Relaxed surfaces of VMnB2 (Amm2)

Miller indices refer to the conventional cell with roughly a = 2.9 Å, b = 3.0 Å, c = 7.8 Å. A slab's termination, or an adsorbate's site, needn't be the most stable one. Unless it was free, the lattice is the bulk crystal's, which may come from another functional.

A (111) slab (12 B, 6 Mn and 6 V atoms, net moment 11.9 μB), relaxed in r2SCAN with the first 8 atoms held:
24
Lattice="4.2118 0 0 1.095 4.0883 0 0 0 25.5319" pbc="T T F"
B 3.036 0.119 11.365
V 4.185 2.002 11.533
Mn 2.055 3.635 11.96
B 2.097 1.433 12.124
B 3.036 2.244 13.408
V 3.09 0.039 13.575
Mn 0.96 1.672 14.003
B 2.097 3.559 14.167
B 1.108 4.021 7.322
V 1.097 1.851 7.52
B 3.262 1.255 7.933
Mn 3.182 3.49 7.856
B 4.124 2.079 9.319
V 1.067 3.965 9.512
Mn 2.065 1.509 9.878
B 3.19 3.397 10.078
B 1.935 0.276 15.451
V 3.081 2.157 15.635
Mn 5.161 3.777 16.016
B 1.017 1.588 16.218
V 2.001 0.183 17.631
B 1.926 2.406 17.654
Mn 4.072 1.793 18.069
B 5.175 3.711 18.18

A (001) slab (6 B, 3 Mn and 3 V atoms, net moment 7.8 μB), relaxed in r2SCAN with the first 4 atoms held:
12
Lattice="2.9478 0 0 0 3.037 0 0 0 24.7007" pbc="T T F"
Mn 1.474 1.519 11.209
B 0 0 11.84
B 1.474 0 12.848
V 0 1.519 13.492
Mn 1.474 0 7.25
B 0 1.519 7.91
B 1.474 1.519 8.918
V 0 0 9.536
Mn 1.474 0 15.156
B 0 1.519 15.793
B 1.474 1.519 16.806
V 0 0 17.378

A (013) slab (12 B, 6 Mn and 6 V atoms, net moment 10.8 μB), relaxed in r2SCAN with the first 8 atoms held:
24
Lattice="2.9478 0 0 0 6.0155 0 0 0 25.2399" pbc="T T F"
B 0 2.365 11.247
V 0 0.137 11.506
Mn 1.474 3.928 11.76
B 1.474 1.707 12.01
B 0 4.665 13.23
V 0 2.436 13.489
Mn 1.474 0.212 13.743
B 1.474 4.007 13.993
B 0 3.877 7.334
V 0 1.613 7.612
B 1.474 3.213 7.795
Mn 1.474 5.385 7.813
B 0 0.045 9.286
V 0 3.864 9.534
Mn 1.474 1.624 9.712
B 1.474 5.406 10.046
B 0 0.95 15.214
V 0 4.727 15.491
Mn 1.474 2.526 15.71
B 1.474 0.311 15.957
V 0 1.003 17.445
B 0 3.216 17.432
Mn 1.474 4.792 17.68
B 1.474 2.549 17.87

A (113) slab (14 B, 7 Mn and 7 V atoms, net moment 15.8 μB), relaxed in r2SCAN with the first 12 atoms held:
28
Lattice="4.2323 0 0 0.9634 5.0498 0 0 0 25.0454" pbc="T T F"
Mn 3.332 1.904 10.571
B 2.242 3.844 10.778
B 1.216 2.396 10.968
V 4.359 4.345 11.183
Mn 1.279 0.575 12.217
B 4.422 2.515 12.424
B 3.395 1.067 12.614
V 2.305 3.016 12.829
Mn 4.422 4.296 13.862
B 2.369 1.186 14.069
B 2.305 4.787 14.259
V 4.485 1.687 14.474
Mn 3.171 4.584 7.308
B 1.15 1.497 7.576
B 0.13 0.122 7.684
V 3.253 1.903 7.999
Mn 1.165 3.283 8.799
B 3.341 0.136 9.163
B 3.267 3.73 9.33
V 1.222 0.626 9.592
Mn 2.374 2.967 15.459
B 1.276 4.902 15.72
B 4.483 3.469 15.889
V 2.413 0.343 16.184
Mn 0.344 1.656 17.095
B 3.448 3.48 17.352
B 2.405 2.149 17.474
V 1.367 4.048 17.68
